Computed properties of Ba8Zn3HgAs2P6 (P1)

This crystal was built from Ba2HgAs2 (Cmc21; itself a constructed crystal) by replacing 75% of the As by P in an ordered pattern, then rearranging the P and As atoms into a pattern of space group P1, then replacing 75% of the Hg by Zn in an ordered pattern.

GPAW relaxed the cell in PBEsol, with GPAW's PBE PAW data sets, plane waves to 500 eV, Gaussian smearing of 0.02 eV. That geometry also served for the hybrid HSE06 (VASP).

Computing times, on virtual CPUs of a shared Intel Xeon server
Method | k-points | One run
PBEsol (GPAW) | 3×3×3 | 5.2 min on 8 CPUs
r2SCAN (VASP) | 3×3×3 | not given
HSE06 (VASP) | 2×2×2 | not given
One run is the wall time to compute the 20-atom cell from scratch, at fixed geometry with those k-points, plus any analysis of its bands, orbitals and charges, which differs between methods.

Spin-orbit coupling is left out of the properties listed below, though the crystal holds Hg. The formation energy's elemental references include orthorhombic P.

Property | PBEsol | HSE06
Band gap (eV) | 0.29 | 1.02
Formation energy (eV/atom) | −0.888 | n/a
Volume per atom (Å³) | 29.56 | n/a

The PBEsol gap is so narrow that the bands may be crossed or inverted. The machine-learned potential SevenNet-0 disagrees on the volume per atom, giving 31.97 Å³.

At 0 K, the machine-learned potential SevenNet-0 finds no imaginary vibration in a supercell of 40 atoms. Its PBEsol energy of mixing from Ba4Hg2AsP3 and Ba4Zn2AsP3 in the P1 structure is +3 meV/atom.

The crystal is triclinic (P1). Its primitive cell in POSCAR format:
Ba8Zn3HgAs2P6
1.0
-2.1692 -8.7325 0.0685
8.6603 0.0042 0.0028
-4.3277 -0.1077 7.8169
P As Ba Hg Zn
6 2 8 1 3
Direct
0.681 0.5347 0.227
0.6778 0.0328 0.2289
0.3312 0.9623 0.7352
0.1335 0.4392 0.3122
0.1511 0.95 0.3237
0.8627 0.1255 0.8234
0.3343 0.4432 0.743
0.8669 0.6244 0.8114
0.9306 0.7447 0.509
0.9334 0.2306 0.5087
0.0636 0.5254 0.0213
0.0701 0.0288 0.0172
0.5791 0.8211 0.8412
0.5897 0.3114 0.8395
0.416 0.7694 0.3391
0.4193 0.2789 0.3413
0.2022 0.6257 0.6421
0.2269 0.1119 0.6206
0.7719 0.7552 0.1204
0.7802 0.2535 0.1213